Relaxed structures: CaMo6Te6

One point defect at a time was put into CaMo6Te6: Te vacancy (site 2 of 2); Mo interstitial; Te interstitial. The perfect cell has 26 atoms. Its lattice was held, and the atoms relaxed.

CaMo6Te6 (P-6), relaxed in r2SCAN (our DFT code):
{"group": "P-6", "cell": {"a": 9.232, "c": 4.59}, "sites": [["Ca", "1a", 0, 0, 0], ["Mo", "3j", 0.1955, 0.485, 0], ["Mo", "3k", 0.1509, 0.6239, 0.5], ["Te", "3j", 0.4245, 0.3686, 0], ["Te", "3k", 0.0319, 0.2757, 0.5]]}

CaMo6Te6 (P-6), relaxed in PBEsol (our DFT code):
{"group": "P-6", "cell": {"a": 8.983, "c": 4.559}, "sites": [["Ca", "1a", 0, 0, 0], ["Mo", "3j", 0.1913, 0.4796, 0], ["Mo", "3k", 0.146, 0.6234, 0.5], ["Te", "3j", 0.4259, 0.3624, 0], ["Te", "3k", 0.024, 0.2712, 0.5]]}

CaMo6Te6 (P-6), relaxed in vdW-DF3-opt1 (Quantum ESPRESSO):
{"group": "P-6", "cell": {"a": 9.025, "c": 4.57}, "sites": [["Ca", "1a", 0, 0, 0], ["Mo", "3j", 0.1926, 0.7122, 0], ["Mo", "3k", 0.1467, 0.5236, 0.5], ["Te", "3j", 0.4279, 0.0667, 0], ["Te", "3k", 0.0215, 0.7534, 0.5]]}

A neutral Te vacancy (site 2 of 2) in CaMo6Te6 (P-6), 26-atom cell, relaxed in r2SCAN (our DFT code):
25
Lattice="9.2322 0 0 -4.6161 7.9953 0 0 0 9.1805" pbc="T T T"
Mo -0.472 3.923 0.008
Te 6.06 4.605 0.039
Mo 1.47 5.685 0.008
Mo -1.029 6.463 0.019
Te 2.114 2.913 0.072
Mo 0.933 4.283 2.295
Mo -1.433 5.039 2.295
Te 3.189 6.179 2.295
Mo 0.469 6.879 2.295
Te -2.174 7.855 2.295
Te 2.114 2.913 4.518
Te 5.62 0.458 4.632
Mo -0.472 3.923 4.582
Te 6.06 4.605 4.551
Mo 1.47 5.685 4.582
Mo -1.029 6.463 4.572
Ca 4.706 7.802 4.654
Te -0.971 2.203 6.885
Mo 1.018 4.171 6.885
Mo -1.5 4.986 6.885
Te 3.212 5.942 6.885
Mo 0.466 6.756 6.885
Te -2.189 7.766 6.885
Te 5.62 0.458 9.139
Ca 4.706 7.802 9.117

A neutral Te vacancy (site 2 of 2) in CaMo6Te6 (P-6), 26-atom cell, relaxed in PBEsol (our DFT code):
25
Lattice="8.9827 0 0 -4.4913 7.7792 0 0 0 9.1186" pbc="T T T"
Te 2.12 2.781 0.044
Mo -0.467 3.76 0.021
Te 5.839 4.464 0.035
Mo 1.47 5.527 0.007
Mo -1.033 6.307 0.012
Mo 0.941 4.099 2.28
Mo -1.43 4.865 2.28
Te 3.155 5.946 2.28
Mo 0.47 6.698 2.28
Te -2.128 7.675 2.28
Te 2.12 2.781 4.516
Mo -0.467 3.76 4.538
Te 5.839 4.464 4.524
Mo -1.033 6.307 4.548
Te 5.492 0.493 4.576
Mo 1.47 5.527 4.552
Ca -4.437 7.705 4.583
Te -0.998 2.108 6.839
Mo 1.01 4.029 6.839
Mo -1.504 4.843 6.839
Te 3.163 5.798 6.839
Mo 0.463 6.622 6.839
Te -2.144 7.603 6.839
Te 5.492 0.493 9.101
Ca -4.437 7.705 9.095

A neutral Te vacancy (site 2 of 2) in CaMo6Te6 (P-6), 26-atom cell, relaxed in vdW-DF3-opt1 (Quantum ESPRESSO):
25
Lattice="9.0247 0 0 -4.5124 7.8156 0 0 0 9.1393" pbc="T T T"
Te 2.151 2.785 0.046
Mo -0.463 3.779 0.024
Te 5.847 4.466 0.034
Mo 1.468 5.556 0.007
Mo -1.037 6.326 0.013
Mo 0.944 4.124 2.285
Mo -1.433 4.88 2.285
Te 3.193 5.986 2.285
Mo 0.466 6.723 2.285
Te -2.158 7.724 2.285
Te 2.151 2.785 4.524
Mo -0.463 3.779 4.546
Te 5.847 4.466 4.536
Te 5.52 0.521 4.584
Mo 1.468 5.556 4.563
Mo -1.037 6.326 4.557
Ca -4.467 7.746 4.598
Te -1.008 2.094 6.855
Mo 1.012 4.055 6.855
Mo -1.502 4.862 6.855
Te 3.205 5.824 6.855
Mo 0.462 6.645 6.855
Te -2.165 7.657 6.855
Te 5.52 0.521 9.125
Ca -4.467 7.746 9.111

A neutral Mo interstitial in CaMo6Te6 (P-6), 26-atom cell, spin-polarized, relaxed in r2SCAN (our DFT code):
27
Lattice="9.2322 0 0 -4.6161 7.9953 0 0 0 9.1805" pbc="T T T"
Te 2.24 2.985 0.016
Mo -0.428 3.863 0.01
Mo 1.448 5.714 0.02
Mo -1.083 6.409 0.017
Te 6.014 4.53 0.056
Te -0.85 2.142 2.307
Mo 5.517 2.342 2.307
Mo 1.059 4.259 2.307
Mo -1.487 4.966 2.307
Te 3.176 6.108 2.307
Mo 0.416 6.835 2.307
Te -2.252 7.732 2.307
Te 5.504 0.498 4.62
Te 2.24 2.985 4.598
Mo -0.428 3.863 4.604
Te 6.014 4.53 4.558
Mo 1.448 5.714 4.594
Mo -1.083 6.409 4.597
Ca 4.624 7.946 4.632
Te -0.958 2.173 6.897
Mo 1.029 4.23 6.897
Mo -1.516 4.933 6.897
Te 3.157 6.081 6.897
Mo 0.381 6.787 6.897
Te -2.292 7.681 6.897
Te 5.504 0.498 9.175
Ca 4.624 7.946 9.163

A neutral Mo interstitial in CaMo6Te6 (P-6), 26-atom cell, spin-polarized, relaxed in PBEsol (our DFT code) (doubtful):
27
Lattice="8.9827 0 0 -4.4913 7.7792 0 0 0 9.1186" pbc="T T T"
Te 2.199 2.879 0.01
Mo -0.465 3.683 0.019
Mo 1.424 5.571 0.014
Mo -1.106 6.255 0.027
Te 5.372 0.578 0.056
Te 5.727 4.397 0.056
Te -0.646 1.91 2.292
Mo 5.821 2.617 2.292
Mo 1.008 4.12 2.292
Mo -1.561 4.834 2.292
Te 3.121 5.9 2.292
Mo 0.423 6.692 2.292
Te -2.19 7.579 2.292
Te 5.372 0.578 4.527
Te 5.727 4.397 4.527
Te 2.199 2.879 4.573
Mo -0.465 3.683 4.564
Mo 1.424 5.571 4.569
Mo -1.106 6.255 4.556
Ca 4.465 7.657 4.613
Te -0.979 2.064 6.851
Mo 0.992 4.078 6.851
Mo -1.554 4.77 6.851
Te 3.094 5.871 6.851
Mo 0.368 6.647 6.851
Te -2.247 7.525 6.851
Ca 4.465 7.657 9.089

A neutral Te interstitial in CaMo6Te6 (P-6), 26-atom cell, spin-polarized, relaxed in r2SCAN (our DFT code):
{"group": "P-6", "cell": {"a": 9.232, "c": 9.181}, "sites": [["Ca", "2g", 0, 0, 0.2506], ["Mo", "3j", 0.1516, 0.6268, 0], ["Mo", "3k", 0.1526, 0.6285, 0.5], ["Mo", "6l", 0.1911, 0.4865, 0.2501], ["Te", "1e", "2/3", "1/3", 0], ["Te", "3j", 0.0307, 0.2787, 0], ["Te", "3k", 0.0283, 0.278, 0.5], ["Te", "6l", 0.4145, 0.3632, 0.2536]]}

A neutral Te interstitial in CaMo6Te6 (P-6), 26-atom cell, spin-polarized, relaxed in PBEsol (our DFT code):
{"group": "P-6", "cell": {"a": 8.983, "c": 9.119}, "sites": [["Ca", "2g", 0, 0, 0.2509], ["Mo", "3j", 0.1463, 0.6259, 0], ["Mo", "3k", 0.1481, 0.6281, 0.5], ["Mo", "6l", 0.1865, 0.4811, 0.2501], ["Te", "1e", "2/3", "1/3", 0], ["Te", "3j", 0.0226, 0.2737, 0], ["Te", "3k", 0.0212, 0.2732, 0.5], ["Te", "6l", 0.4159, 0.3572, 0.2543]]}
